Relaxed structures: ZrB2 on Ga2AsP(110)

The contact is strained to fit the semiconductor's face, in one or more orientations, and the learned potential PET-MAD chose the terminations. DFT then relaxed each cell, with the semiconductor's middle held.

A periodic cell with two interfaces (As32B80Ga52P24Zr50), relaxed in r2SCAN:
238
Lattice="0 5.5612 0 -15.7215 0 0 -0.799 -0.0176 42.4761" pbc="T T T"
Ga -13.756 2.732 0
Ga -9.826 2.732 0
Ga -5.896 2.732 0
Ga -1.965 2.732 0
As -11.791 4.171 0
As -7.861 4.171 0
As -3.93 4.171 0
As 0 4.171 0
Ga -15.722 0.049 1.965
Ga -11.791 0.049 1.965
Ga -7.861 0.049 1.965
Ga -3.93 0.049 1.965
P -13.756 1.39 1.965
P -9.826 1.39 1.965
P -5.896 1.39 1.965
P -1.965 1.39 1.965
Ga -13.756 2.732 3.931
Ga -9.826 2.732 3.931
Ga -5.896 2.732 3.931
Ga -1.965 2.732 3.931
As -15.722 4.171 3.931
As -11.791 4.171 3.931
As -7.861 4.171 3.931
As -3.93 4.171 3.931
P -13.757 1.362 5.844
P -1.97 1.366 5.845
Ga -15.726 0.065 5.852
Ga -11.766 0.058 5.89
Ga -3.957 0.059 5.888
P -9.805 1.396 5.92
P -5.92 1.393 5.914
Ga -7.864 5.551 5.99
Ga -13.802 2.749 7.728
Ga -1.936 2.749 7.735
As -11.834 4.114 7.81
As -3.897 4.125 7.812
As -15.729 4.184 7.79
Ga -9.833 2.729 7.911
Ga -5.891 2.734 7.893
As -7.862 4.175 8.073
Ga -12.002 0.015 9.699
Ga -3.741 0.011 9.719
Ga -15.73 0.057 9.726
P -1.883 1.448 9.682
P -13.858 1.453 9.677
P -10.01 1.259 9.759
P -5.706 1.298 9.759
Ga -7.838 0.075 10.2
Ga -10.55 2.009 11.912
Ga -5.159 2.098 11.897
Ga -13.951 2.304 11.863
Ga -1.817 2.296 11.868
As -15.713 4.58 11.976
As -6.113 4.566 12.044
As -12.569 4.675 11.996
As -3.204 4.674 12.007
As -9.801 4.537 12.057
As -7.885 2.101 12.198
Zr -14.157 0.147 14.115
Zr -1.621 0.142 14.103
Zr -15.749 2.903 14.146
Zr -11.024 0.149 14.208
Zr -7.901 0.134 14.203
Zr -4.772 0.15 14.182
Zr -12.548 2.921 14.189
Zr -3.238 2.922 14.177
Zr -9.434 2.916 14.303
Zr -6.366 2.917 14.297
B -15.755 1.065 15.854
B -12.615 1.073 15.892
B -9.466 1.066 15.949
B -6.326 1.065 15.941
B -3.175 1.071 15.879
B -14.181 1.994 15.879
B -4.748 1.991 15.938
B -1.606 1.993 15.871
B -14.181 3.852 15.871
B -11.042 3.859 15.942
B -4.749 3.859 15.929
B -1.606 3.853 15.864
B -15.754 4.775 15.869
B -12.615 4.777 15.908
B -3.175 4.778 15.894
B -11.043 1.993 15.951
B -7.896 1.977 15.974
B -7.896 3.87 15.967
B -9.468 4.782 15.966
B -6.325 4.784 15.957
Zr -14.189 0.138 17.664
Zr -11.05 0.141 17.703
Zr -7.897 0.141 17.721
Zr -4.741 0.141 17.692
Zr -1.599 0.138 17.658
Zr -15.755 2.923 17.651
Zr -12.622 2.923 17.686
Zr -9.476 2.92 17.715
Zr -6.316 2.921 17.709
Zr -3.168 2.923 17.676
B -15.754 1.071 19.442
B -3.168 1.071 19.449
B -1.598 1.991 19.445
B -1.598 3.852 19.446
B -15.754 4.77 19.443
B -12.621 1.071 19.459
B -9.475 1.07 19.472
B -6.319 1.07 19.467
B -14.189 1.991 19.453
B -11.051 1.991 19.469
B -7.898 1.992 19.477
B -4.741 1.992 19.457
B -14.188 3.852 19.452
B -11.05 3.851 19.469
B -7.898 3.853 19.477
B -4.742 3.852 19.46
B -12.621 4.769 19.461
B -9.475 4.771 19.477
B -6.32 4.771 19.471
B -3.168 4.77 19.452
Zr -14.186 0.141 21.235
Zr -11.052 0.141 21.245
Zr -7.903 0.14 21.237
Zr -4.742 0.14 21.227
Zr -1.596 0.141 21.222
Zr -15.751 2.918 21.231
Zr -12.62 2.919 21.238
Zr -9.477 2.92 21.244
Zr -6.322 2.921 21.232
Zr -3.169 2.919 21.222
B -15.748 1.07 23.012
B -12.616 1.07 23.026
B -9.479 1.071 23.014
B -6.325 1.069 22.997
B -3.17 1.069 22.997
B -14.181 1.99 23.017
B -11.05 1.991 23.02
B -7.904 1.991 23.005
B -4.747 1.991 22.988
B -1.596 1.99 23.002
B -14.182 3.85 23.018
B -11.05 3.852 23.019
B -7.903 3.851 23.003
B -4.746 3.853 22.989
B -1.596 3.851 23.001
B -15.749 4.767 23.01
B -12.617 4.769 23.024
B -9.479 4.769 23.011
B -6.324 4.771 22.993
B -3.171 4.77 22.991
Zr -4.748 0.139 24.745
Zr -14.181 0.136 24.809
Zr -11.048 0.137 24.804
Zr -7.905 0.14 24.768
Zr -1.596 0.138 24.772
Zr -15.747 2.921 24.789
Zr -12.614 2.922 24.817
Zr -9.479 2.921 24.783
Zr -6.329 2.919 24.752
Zr -3.17 2.918 24.757
B -6.321 1.063 26.519
B -3.181 1.062 26.527
B -7.898 1.991 26.518
B -4.75 1.974 26.494
B -1.604 1.988 26.528
B -7.898 3.857 26.526
B -4.751 3.867 26.5
B -1.605 3.856 26.539
B -6.324 4.78 26.503
B -3.18 4.781 26.51
B -15.754 1.067 26.589
B -12.612 1.062 26.614
B -9.471 1.071 26.576
B -14.185 1.989 26.595
B -11.039 1.992 26.59
B -11.039 3.849 26.597
B -14.185 3.85 26.604
B -15.753 4.775 26.573
B -12.611 4.773 26.599
B -9.472 4.774 26.56
Zr -6.289 2.912 28.164
Zr -3.221 2.916 28.171
Zr -7.88 0.147 28.261
Zr -4.756 0.13 28.265
Zr -1.628 0.146 28.287
Zr -15.817 2.918 28.289
Zr -12.605 2.9 28.323
Zr -9.405 2.919 28.282
Zr -14.2 0.139 28.365
Zr -11.013 0.144 28.354
As -4.744 2.094 30.27
As -6.659 4.534 30.409
As -2.97 4.559 30.424
As -12.566 4.577 30.493
As -15.778 4.67 30.461
As -9.432 4.67 30.474
Ga -7.407 2.003 30.557
Ga -2.023 2.088 30.572
Ga -14.403 2.292 30.602
Ga -10.812 2.3 30.608
Ga -4.697 0.065 32.272
Ga -12.591 0.049 32.746
P -6.87 1.251 32.711
P -2.567 1.289 32.712
Ga -16.324 0.001 32.751
Ga -8.862 0.007 32.772
P -14.466 1.44 32.788
P -10.719 1.444 32.794
As -4.725 4.163 34.4
Ga -6.696 2.717 34.563
Ga -2.755 2.722 34.581
Ga -14.522 2.736 34.739
Ga -10.666 2.738 34.745
As -8.698 4.103 34.662
As -0.761 4.114 34.659
As -12.593 4.173 34.682
Ga -4.73 5.536 36.486
Ga -12.592 0.049 36.624
Ga -8.633 0.042 36.585
Ga -0.822 0.043 36.587
P -10.623 1.348 36.63
P -14.557 1.352 36.629
P -6.672 1.381 36.554
P -2.785 1.378 36.56
Ga -14.555 2.714 38.545
Ga -10.625 2.714 38.545
Ga -6.695 2.714 38.545
Ga -2.764 2.714 38.545
As -12.59 4.154 38.545
As -8.66 4.154 38.545
As -4.729 4.154 38.545
As -0.799 4.154 38.545
Ga -12.59 0.031 40.511
Ga -8.66 0.031 40.511
Ga -4.729 0.031 40.511
Ga -0.799 0.031 40.511
P -14.555 1.372 40.511
P -10.625 1.372 40.511
P -6.695 1.372 40.511
P -2.764 1.372 40.511

A periodic cell with two interfaces (As37B96Ga65P32Zr60), relaxed in r2SCAN:
290
Lattice="-7.8608 5.5612 0 -3.9304 -11.1223 0 1.9085 -2.671 42.3776" pbc="T T T"
Ga -5.896 -8.391 0
As -7.861 -6.951 0
As -3.93 -6.951 0
Ga -9.826 -2.829 0
Ga -5.896 -2.83 0
Ga -1.965 -2.829 0
As -7.861 -1.39 0
As -3.93 -1.39 0
Ga -5.896 2.732 0
As -7.861 4.171 0
Ga -3.93 -11.073 1.965
P -5.896 -9.732 1.965
Ga -7.861 -5.512 1.965
Ga -3.93 -5.512 1.965
P -9.826 -4.171 1.965
P -5.896 -4.171 1.965
P -1.965 -4.171 1.965
Ga -7.861 0.049 1.965
Ga -3.93 0.049 1.965
P -5.896 1.39 1.965
Ga -5.896 -8.391 3.931
As -7.861 -6.951 3.931
As -3.93 -6.951 3.931
Ga -9.826 -2.829 3.931
Ga -5.896 -2.83 3.931
Ga -1.965 -2.829 3.931
As -7.861 -1.39 3.931
As -3.93 -1.39 3.931
Ga -5.896 2.732 3.931
As -7.861 4.171 3.931
P -5.917 1.333 5.845
Ga -3.929 -11.038 5.863
P -5.91 -9.751 5.86
Ga -7.822 -5.475 5.878
Ga -3.929 -5.509 5.888
P -9.803 -4.166 5.901
P -1.989 -4.176 5.877
P -5.867 -4.125 5.919
Ga -7.896 0.009 5.94
Ga -3.942 0.005 5.96
As -0.064 -1.447 7.729
Ga -5.908 2.797 7.666
Ga -5.857 -8.378 7.769
As -7.851 -6.992 7.762
As -3.885 -6.997 7.826
Ga -2.048 -2.797 7.802
Ga -9.83 -2.901 7.926
Ga -5.879 -2.782 7.92
As -7.87 -1.412 7.969
As -3.943 -1.287 8.074
Ga -4.043 -11.263 9.723
P -5.753 -9.629 9.745
Ga -3.903 -5.513 9.719
P -5.967 -4.369 9.669
P -1.951 -4.175 9.698
P -5.885 1.664 9.677
Ga -7.923 -5.702 9.794
P -9.937 -4.415 9.787
Ga -7.746 0.232 9.768
Ga -3.909 0.406 10
Ga -5.472 -8.65 11.911
Ga -2.109 -3.397 11.893
Ga -5.866 2.548 11.893
Ga -2.683 -9.574 12.025
As -7.772 -6.767 12.043
Ga -5.949 -4.112 11.974
As -0.221 -1.232 12.011
As -3.899 -6.134 12.089
As -8.277 -2.526 12.12
As -4.321 -2.223 12.05
As -7.28 -0.221 12.133
P -3.866 0.681 12.377
Zr -4.271 -10.659 14.187
Zr -6.947 -8.823 14.21
Zr -3.984 -7.528 14.242
Zr -9.569 -6.952 14.173
Zr -6.59 -5.635 14.212
Zr -3.65 -4.205 14.157
Zr -0.674 -2.825 14.203
Zr -6.265 -2.366 14.163
Zr -3.31 -0.965 14.239
Zr -8.932 -0.524 14.2
Zr -5.913 0.876 14.2
Zr -9.197 -3.731 14.339
B -3.218 -9.175 15.946
B -5.078 -9 15.935
B -2.121 -7.603 15.93
B -5.837 -7.31 15.911
B -7.694 -7.136 15.922
B -2.899 -5.915 15.908
B -4.728 -5.754 15.914
B -8.45 -5.468 15.924
B -10.313 -5.3 15.93
B -1.794 -4.366 15.904
B -5.496 -4.061 15.908
B -7.325 -3.896 15.921
B -2.548 -2.688 15.893
B -4.406 -2.517 15.909
B -8.115 -2.194 15.94
B 0.385 -1.28 15.909
B -1.446 -1.12 15.905
B -5.174 -0.825 15.896
B -7.038 -0.66 15.91
B -2.228 0.58 15.909
B -4.073 0.737 15.93
B -7.805 1.018 15.895
B -4.859 2.435 15.899
B -6.699 2.588 15.9
Zr -4.304 -10.706 17.674
Zr -6.924 -8.846 17.677
Zr -3.979 -7.456 17.685
Zr -9.545 -6.999 17.672
Zr -1.028 -6.068 17.672
Zr -6.591 -5.603 17.675
Zr -3.644 -4.215 17.666
Zr -9.213 -3.753 17.686
Zr -0.698 -2.825 17.661
Zr -6.26 -2.361 17.668
Zr -3.315 -0.969 17.668
Zr -5.942 0.886 17.663
B -3.212 -9.163 19.433
B -5.064 -8.999 19.431
B -2.115 -7.609 19.431
B -5.835 -7.307 19.429
B -7.686 -7.144 19.429
B -2.885 -5.916 19.427
B -4.736 -5.753 19.431
B -8.452 -5.456 19.432
B -10.304 -5.293 19.43
B -1.787 -4.364 19.427
B -5.505 -4.064 19.427
B -7.354 -3.901 19.431
B -2.556 -2.673 19.422
B -4.408 -2.509 19.427
B -8.125 -2.21 19.431
B 0.391 -1.285 19.426
B -1.461 -1.123 19.427
B -5.177 -0.819 19.425
B -7.028 -0.657 19.426
B -2.231 0.57 19.426
B -4.082 0.732 19.429
B -7.797 1.034 19.427
B -4.853 2.422 19.429
B -6.702 2.585 19.426
Zr -4.301 -10.702 21.188
Zr -6.922 -8.849 21.188
Zr -3.975 -7.457 21.188
Zr -9.542 -6.996 21.188
Zr -1.027 -6.069 21.186
Zr -6.595 -5.604 21.19
Zr -3.647 -4.215 21.185
Zr -9.214 -3.75 21.189
Zr -0.7 -2.824 21.183
Zr -6.266 -2.36 21.186
Zr -3.319 -0.969 21.184
Zr -5.941 0.884 21.186
B -2.442 -10.85 22.946
B -3.211 -9.16 22.948
B -5.063 -8.998 22.947
B -2.117 -7.609 22.945
B -5.832 -7.307 22.945
B -7.683 -7.143 22.946
B -2.888 -5.919 22.944
B -4.737 -5.757 22.948
B -1.79 -4.364 22.944
B -5.505 -4.065 22.947
B -7.357 -3.903 22.947
B -2.557 -2.675 22.942
B -4.409 -2.513 22.943
B -8.126 -2.21 22.947
B 0.391 -1.283 22.945
B -1.458 -1.12 22.942
B -5.178 -0.821 22.941
B -7.03 -0.657 22.942
B -2.229 0.571 22.942
B -4.081 0.734 22.942
B -7.8 1.034 22.944
B -4.85 2.426 22.946
B -6.7 2.59 22.942
B -8.451 -5.453 22.951
Zr -4.294 -10.702 24.703
Zr -6.924 -8.848 24.701
Zr -3.977 -7.455 24.709
Zr -9.54 -6.995 24.709
Zr -1.027 -6.065 24.695
Zr -6.595 -5.605 24.714
Zr -3.651 -4.217 24.701
Zr -9.208 -3.749 24.707
Zr -0.696 -2.821 24.697
Zr -6.268 -2.363 24.702
Zr -3.32 -0.972 24.686
Zr -5.945 0.887 24.689
B -2.107 -7.604 26.443
B -1.797 -4.352 26.449
B -2.553 -2.687 26.448
B -4.418 -2.518 26.449
B -1.433 -1.115 26.45
B -5.184 -0.83 26.432
B -7.041 -0.654 26.44
B -2.225 0.582 26.425
B -4.089 0.734 26.441
B -2.438 -10.854 26.464
B -3.206 -9.162 26.474
B -5.071 -8.999 26.462
B -5.838 -7.323 26.474
B -7.689 -7.144 26.474
B -2.895 -5.907 26.47
B -4.736 -5.755 26.474
B -8.442 -5.465 26.483
B 0.06 -4.526 26.459
B -5.514 -4.063 26.468
B -7.341 -3.901 26.475
B -8.121 -2.2 26.466
B 0.401 -1.278 26.465
B -4.867 2.427 26.465
B -6.692 2.589 26.46
Zr -3.301 -0.951 28.046
Zr -9.208 -3.739 28.143
Zr -5.956 0.819 28.144
Zr -4.3 -10.706 28.189
Zr -6.963 -8.877 28.154
Zr -3.944 -7.458 28.182
Zr -9.549 -6.978 28.22
Zr -1.05 -6.041 28.151
Zr -6.571 -5.619 28.184
Zr -3.672 -4.177 28.185
Zr -0.691 -2.845 28.161
Zr -6.232 -2.315 28.186
P -1.9 -7.62 30.003
As -5.444 -8.355 30.226
As -2.327 0.291 30.242
As -2.435 -10.487 30.318
As -1.927 -3.889 30.336
As -5.866 2.237 30.301
As -6.116 -3.968 30.364
Ga -0.072 -1.301 30.394
Ga -4.665 -0.928 30.376
Ga -8.062 -6.065 30.485
Ga -3.965 -5.735 30.486
Ga -7.566 -0.173 30.484
Ga -1.984 -7.852 32.384
Ga -5.85 -7.997 32.616
Ga -6.05 -2.813 32.625
Ga -2.098 -2.801 32.572
P -4.108 -1.494 32.593
P -7.769 -1.184 32.64
P -7.909 -6.842 32.684
P -3.962 -6.597 32.704
P -0.112 -1.513 32.702
Ga -5.906 2.908 32.663
As -2.03 -9.527 34.31
Ga -3.962 -11.028 34.442
As -5.956 -9.655 34.405
Ga -3.989 -0.014 34.473
Ga -7.993 -5.467 34.579
Ga -0.018 -5.486 34.609
As -6.008 -4.114 34.631
As -2.014 -4.095 34.605
As -5.902 1.449 34.569
Ga -3.993 -5.439 34.702
Ga -5.981 -8.229 36.434
Ga -2.035 -8.226 36.419
P -4.008 -6.896 36.53
P -0.072 -6.862 36.516
P -7.933 -6.847 36.501
Ga -5.951 -2.592 36.509
Ga -1.98 -2.588 36.499
P -3.962 -1.282 36.485
P -0.028 -1.235 36.456
Ga -5.949 2.948 36.494
Ga -3.987 -11.062 38.447
As -5.952 -9.622 38.447
As -2.022 -9.622 38.447
Ga -7.917 -5.5 38.447
Ga -3.987 -5.5 38.447
Ga -0.057 -5.5 38.447
As -5.952 -4.061 38.447
As -2.022 -4.061 38.447
Ga -3.987 0.061 38.447
As -5.952 1.5 38.447
Ga -5.952 -8.183 40.412
Ga -2.022 -8.183 40.412
P -7.917 -6.842 40.412
P -3.987 -6.842 40.412
P -0.057 -6.842 40.412
Ga -5.952 -2.622 40.412
Ga -2.022 -2.622 40.412
P -3.987 -1.281 40.412
P -0.057 -1.281 40.412
Ga -5.952 2.939 40.412

A periodic cell with two interfaces (As21B48Ga41P26Zr30), relaxed in r2SCAN:
166
Lattice="3.9304 5.5612 0 -7.8608 5.5612 0 -0.5958 -1.7072 41.9408" pbc="T T T"
Ga -1.965 2.732 0
As -3.93 4.171 0
As 0 4.171 0
Ga -5.896 8.293 0
Ga -1.965 8.293 0
As -3.93 9.732 0
Ga 0 0.049 1.965
P -1.965 1.39 1.965
Ga -3.93 5.61 1.965
Ga 0 5.61 1.965
P -5.896 6.951 1.965
P -1.965 6.951 1.965
Ga -1.965 2.732 3.931
Ga 1.965 2.732 3.931
As -3.93 4.171 3.931
As 0 4.171 3.931
Ga -1.965 8.293 3.931
As -3.93 9.732 3.931
Ga -0.012 0.042 5.906
P -1.991 1.371 5.876
Ga -3.941 5.612 5.891
Ga -0.027 5.589 5.913
P -5.909 6.953 5.883
P -1.975 6.952 5.876
Ga -2.025 2.707 7.829
Ga 1.937 2.755 7.824
Ga -1.965 8.317 7.809
As -0.059 4.142 7.887
As -3.947 4.209 7.871
As -3.944 9.742 7.884
P -2.062 1.286 9.745
Ga -3.952 5.697 9.82
P -5.95 6.995 9.784
P -1.972 6.964 9.752
Ga -0.043 0.046 9.882
Ga -0.102 5.506 9.92
Ga -1.984 8.554 11.472
Ga -2.123 2.692 11.572
Ga 1.92 2.927 11.601
As -3.923 4.344 11.823
As -0.217 4.125 12.016
As -3.927 9.906 11.984
P -5.389 6.874 13.537
P 1.835 6.023 13.583
P -0.892 7.706 13.586
Zr 0.186 0.791 14.63
Zr -2.455 2.762 14.62
Zr 2.158 3.659 14.626
Zr -5.031 4.546 14.597
Zr -0.465 5.407 14.625
Zr -3.124 7.334 14.694
B -0.139 3.136 15.588
B -2.79 5.024 15.595
B 1.794 5.963 15.618
B -5.406 6.882 15.64
B -0.817 7.778 15.635
B -3.425 9.642 15.595
B 1.151 2.238 16.489
B -1.463 4.095 16.489
B 3.125 5.016 16.489
B -4.094 5.934 16.494
B 0.494 6.869 16.487
B -2.13 8.727 16.497
Zr -1.144 1.776 17.402
Zr -3.761 3.632 17.409
Zr 0.82 4.548 17.413
Zr -6.385 5.48 17.412
Zr -1.807 6.403 17.411
Zr -4.423 8.262 17.414
B 0.495 6.87 18.344
B 1.148 2.23 18.352
B -1.474 4.085 18.358
B 3.111 5.018 18.353
B -4.095 5.944 18.354
B -2.123 8.72 18.355
B -0.164 3.164 19.27
B -2.782 5.011 19.274
B 1.801 5.946 19.269
B -5.407 6.871 19.269
B -0.816 7.795 19.268
B -3.438 9.65 19.267
Zr 0.159 0.844 20.193
Zr -2.453 2.698 20.195
Zr 2.131 3.628 20.187
Zr -5.073 4.549 20.184
Zr -0.489 5.476 20.199
Zr -3.109 7.332 20.191
B -0.165 3.161 21.115
B -2.781 5.017 21.113
B 1.8 5.944 21.122
B -5.405 6.869 21.1
B -0.821 7.795 21.118
B -3.435 9.652 21.109
B 1.134 2.241 22.026
B -1.47 4.083 22.038
B 3.102 5.026 22.032
B -4.089 5.94 22.014
B -2.121 8.718 22.026
B 0.49 6.867 22.056
Zr -6.382 5.481 22.943
Zr -4.421 8.259 22.947
Zr -1.152 1.77 22.981
Zr -3.766 3.625 22.971
Zr 0.817 4.555 22.989
Zr -1.803 6.405 22.981
B -0.8 -0.545 23.892
B -3.449 1.307 23.94
B 1.151 2.221 23.863
B -6.065 3.179 23.885
B -1.48 4.092 23.909
B -4.09 5.945 23.866
B -7.346 4.085 24.739
B -5.401 6.872 24.713
B -2.123 0.371 24.834
B -4.785 2.275 24.776
B -0.146 3.138 24.777
B -2.813 5.009 24.754
Zr 2.164 3.586 25.689
Zr -5.082 4.644 25.739
Zr 0.244 0.794 25.772
Zr -2.44 2.711 25.787
Zr -3.189 7.323 25.766
Zr -0.565 5.457 25.87
P -4.827 2.305 26.799
P -0.111 3.112 26.835
P -2.055 0.299 26.891
P -2.739 5.559 27.886
Ga -4.111 9.032 28.039
P -6.511 5.273 28.178
Ga -4.441 4.115 28.522
As -0.562 2.641 29.886
Ga -2.666 6.556 30.049
As -4.556 2.424 30.222
Ga -6.563 6.642 30.15
As -4.581 8.067 30.224
Ga -2.418 1.361 30.573
Ga -0.623 3.863 32.014
P -6.499 5.279 32.119
P -2.567 5.251 32.075
Ga -4.546 3.936 32.162
P 1.358 5.225 32.166
Ga -4.505 9.487 32.151
Ga -2.559 1.04 34.121
As -4.533 2.469 34.101
As -0.596 2.489 34.053
Ga -6.496 6.602 34.081
Ga -2.566 6.581 34.053
As -4.524 8.032 34.096
Ga -0.604 3.899 36.036
P -6.493 5.255 36.048
P -2.562 5.251 36.038
Ga -4.53 3.91 36.054
P 1.369 5.238 36.061
Ga -4.519 9.462 36.052
Ga -2.561 1.025 38.01
As -4.526 2.464 38.01
As -0.596 2.464 38.01
Ga -6.491 6.586 38.01
Ga -2.561 6.586 38.01
As -4.526 8.025 38.01
Ga -4.526 3.903 39.975
Ga -0.596 3.903 39.975
Ga 3.335 3.903 39.975
P -6.491 5.244 39.975
P -2.561 5.244 39.975
P 1.369 5.244 39.975
